Relaxed structures: I4/mmm In(101) on Pm-3m AuZn(111)

7 cells of In(101) on 4 of AuZn(111), with [12-1] along [10-1]; the film is strained by +1.5% and +0.9% in the plane and −1.9% along its normal. The learned potential PET-MAD placed the film on the substrate, for up to three pairs of terminations. DFT then relaxed up to 6 Å on each side of the interface, with the rest of the substrate held and the rest of the film rigid, and the same atoms of each slab alone.

The interface (Au28In35Zn28), relaxed in r2SCAN+rVV10:
91
Lattice="8.8809 0 0 -4.4404 7.691 0 0 0 38.4" pbc="T T F"
Zn 2.223 1.278 7.219
Zn 6.663 1.278 7.219
Zn 0.002 5.123 7.219
Zn 4.443 5.123 7.219
Au -2.218 3.841 7.803
Au 2.223 3.841 7.803
Au -4.438 7.686 7.803
Au 0.003 7.686 7.803
Zn 0.003 2.56 8.554
Zn 4.444 2.56 8.554
Zn -2.217 6.406 8.554
Zn 2.224 6.406 8.554
Au 2.219 1.274 9.864
Au 6.659 1.274 9.864
Au -0.002 5.119 9.864
Au 4.439 5.119 9.864
Zn 2.218 3.841 10.582
Zn 6.659 3.841 10.582
Zn -0.002 7.686 10.582
Zn 4.438 7.686 10.582
Au -0.003 2.559 11.476
Au 4.437 2.559 11.476
Au -2.223 6.404 11.476
Au 2.217 6.404 11.476
Zn 2.22 1.282 12.45
Zn 6.661 1.282 12.45
Zn 0 5.127 12.45
Zn 4.44 5.127 12.45
Au 0 0 13.357
Au 4.44 0 13.357
Au -2.22 3.845 13.357
Au 2.22 3.845 13.357
Zn 4.437 2.535 14.207
Zn -2.218 6.423 14.231
Zn 2.234 6.407 14.235
Zn -0.003 2.572 14.262
Au 6.671 1.254 15.137
Au 4.47 5.091 15.09
Au 0.024 5.169 15.12
Au 2.214 1.284 15.16
Zn -2.153 3.829 16.002
Zn 2.193 3.875 16.023
Zn 4.44 7.667 16.027
Zn 4.432 0.026 16.094
Au 4.407 2.621 16.914
Au 0.017 2.542 17.04
Au -2.224 6.419 16.975
Au 2.17 6.456 17.022
Zn 4.391 5.198 17.748
Zn 6.628 1.347 17.85
Zn -0.021 5.082 17.845
Zn 2.296 1.245 17.866
Au 6.545 3.912 18.626
Au 8.827 0.015 18.719
Au 2.254 3.897 18.704
Au 0.11 7.569 18.843
In 4.347 2.413 19.997
In -2.18 6.542 20.042
In 0.834 2.107 20.345
In 6.786 0.413 20.619
In 3.909 5.408 20.621
In 0.791 5.349 20.684
In -1.759 3.55 21.306
In 2.608 0.894 22.553
In 4.779 3.11 23.209
In -0.456 1.764 23.365
In 1.775 4.255 23.422
In -1.246 5.64 23.41
In 4.536 6.359 23.397
In 1.266 7.68 23.42
In 0.54 0.653 25.997
In 6.249 1.752 25.997
In 3.077 2.85 25.997
In -0.095 3.949 25.997
In 5.615 5.048 25.997
In 2.443 6.146 25.997
In -0.729 7.245 25.997
In 7.504 0.296 28.57
In 4.333 1.394 28.57
In 1.161 2.493 28.57
In -2.011 3.592 28.57
In 3.698 4.691 28.57
In 0.527 5.789 28.57
In -2.645 6.888 28.57
In 2.421 1.046 31.247
In -0.751 2.144 31.247
In 4.958 3.243 31.247
In 1.787 4.342 31.247
In -1.385 5.441 31.247
In 4.324 6.539 31.247
In 1.152 7.638 31.247

The strained slab of I4/mmm In(101) alone (In35), relaxed in r2SCAN+rVV10:
35
Lattice="8.8809 0 0 -4.4404 7.691 0 0 0 24" pbc="T T F"
In 4.72 1.072 6.716
In 1.548 2.171 6.714
In -1.625 3.27 6.713
In 4.084 4.368 6.713
In 0.913 5.468 6.713
In -2.257 6.567 6.714
In 3.452 7.665 6.713
In 2.663 0.843 9.372
In -0.509 1.939 9.371
In 5.201 3.04 9.372
In 2.029 4.138 9.372
In -1.143 5.235 9.372
In 4.567 6.335 9.371
In 1.395 7.432 9.372
In 0.714 0.547 11.989
In 6.423 1.646 11.989
In 3.252 2.744 11.989
In 0.08 3.843 11.989
In 5.789 4.942 11.989
In 2.617 6.04 11.989
In -0.555 7.139 11.989
In 7.679 0.19 14.563
In 4.507 1.288 14.563
In 1.335 2.387 14.563
In -1.836 3.486 14.563
In 3.873 4.585 14.563
In 0.701 5.683 14.563
In -2.471 6.782 14.563
In 2.595 0.94 17.239
In -0.577 2.038 17.239
In 5.133 3.137 17.239
In 1.961 4.236 17.239
In -1.211 5.335 17.239
In 4.498 6.433 17.239
In 1.326 7.532 17.239

The interface (Au28In35Zn28), relaxed in r2SCAN+rVV10:
91
Lattice="8.8809 0 0 -4.4404 7.691 0 0 0 38.4" pbc="T T F"
Au 0.002 2.559 7.256
Au 4.443 2.559 7.256
Au -2.218 6.405 7.256
Au 2.222 6.405 7.256
Zn 2.222 1.279 7.661
Zn 6.662 1.279 7.661
Zn 0.002 5.125 7.661
Zn 4.442 5.125 7.661
Au 2.22 3.841 8.631
Au 6.661 3.841 8.631
Au 0 7.686 8.631
Au 4.441 7.686 8.631
Zn -0.006 2.561 9.806
Zn 4.435 2.561 9.806
Zn -2.226 6.406 9.806
Zn 2.215 6.406 9.806
Au 2.215 1.279 10.541
Au 6.656 1.279 10.541
Au -0.005 5.124 10.541
Au 4.435 5.124 10.541
Zn 4.437 0.001 11.442
Zn 8.878 0.001 11.442
Zn 2.217 3.846 11.442
Zn 6.657 3.846 11.442
Au 0 2.564 12.402
Au 4.44 2.564 12.402
Au -2.22 6.409 12.402
Au 2.22 6.409 12.402
Zn 2.22 1.282 13.309
Zn 6.661 1.282 13.309
Zn 0 5.127 13.309
Zn 4.44 5.127 13.309
Au -0.009 0.02 14.193
Au 4.43 0.029 14.214
Au 6.628 3.833 14.212
Au 2.232 3.851 14.211
Zn 0.017 2.582 15.08
Zn -2.203 6.398 15.08
Zn 2.227 6.413 15.077
Zn 4.471 2.553 15.19
Au 2.249 1.285 15.934
Au 4.454 5.132 15.945
Au 6.702 1.276 15.976
Au 0.011 5.134 15.958
Zn 4.489 0.061 17.012
Zn 2.251 3.826 17.003
Zn 6.643 3.855 16.995
Zn -4.394 7.686 16.967
Au -0.005 2.562 17.761
Au -2.131 6.441 17.783
Au 2.264 6.398 17.757
Au 4.47 2.602 17.994
Zn 2.206 1.304 18.606
Zn 0.066 5.095 18.585
Zn 4.53 5.233 18.628
Zn 6.752 1.23 18.672
In 6.318 3.631 20.241
In 4.478 0.689 20.344
In 2.842 3.607 20.343
In 0.128 1.936 20.542
In -2.777 6.841 20.548
In 2.926 6.774 20.51
In 0.088 5.328 21.236
In 4.524 2.771 22.92
In 1.963 0.529 23.315
In 7.632 1.752 23.315
In 1.417 3.674 23.347
In -2.115 4.955 23.355
In 3.689 6.068 23.391
In 0.696 7.425 23.441
In -0.208 0.359 26.014
In 5.501 1.458 26.014
In 2.33 2.557 26.014
In -0.842 3.655 26.014
In 4.867 4.754 26.014
In 1.695 5.853 26.014
In -1.477 6.952 26.014
In 6.757 0.002 28.588
In 3.585 1.101 28.588
In 0.413 2.2 28.588
In 6.122 3.298 28.588
In 2.951 4.397 28.588
In -0.221 5.496 28.588
In -3.393 6.595 28.588
In 1.673 0.752 31.264
In 7.382 1.851 31.264
In 4.211 2.95 31.264
In 1.039 4.048 31.264
In -2.133 5.147 31.264
In 3.576 6.246 31.264
In 0.405 7.344 31.264
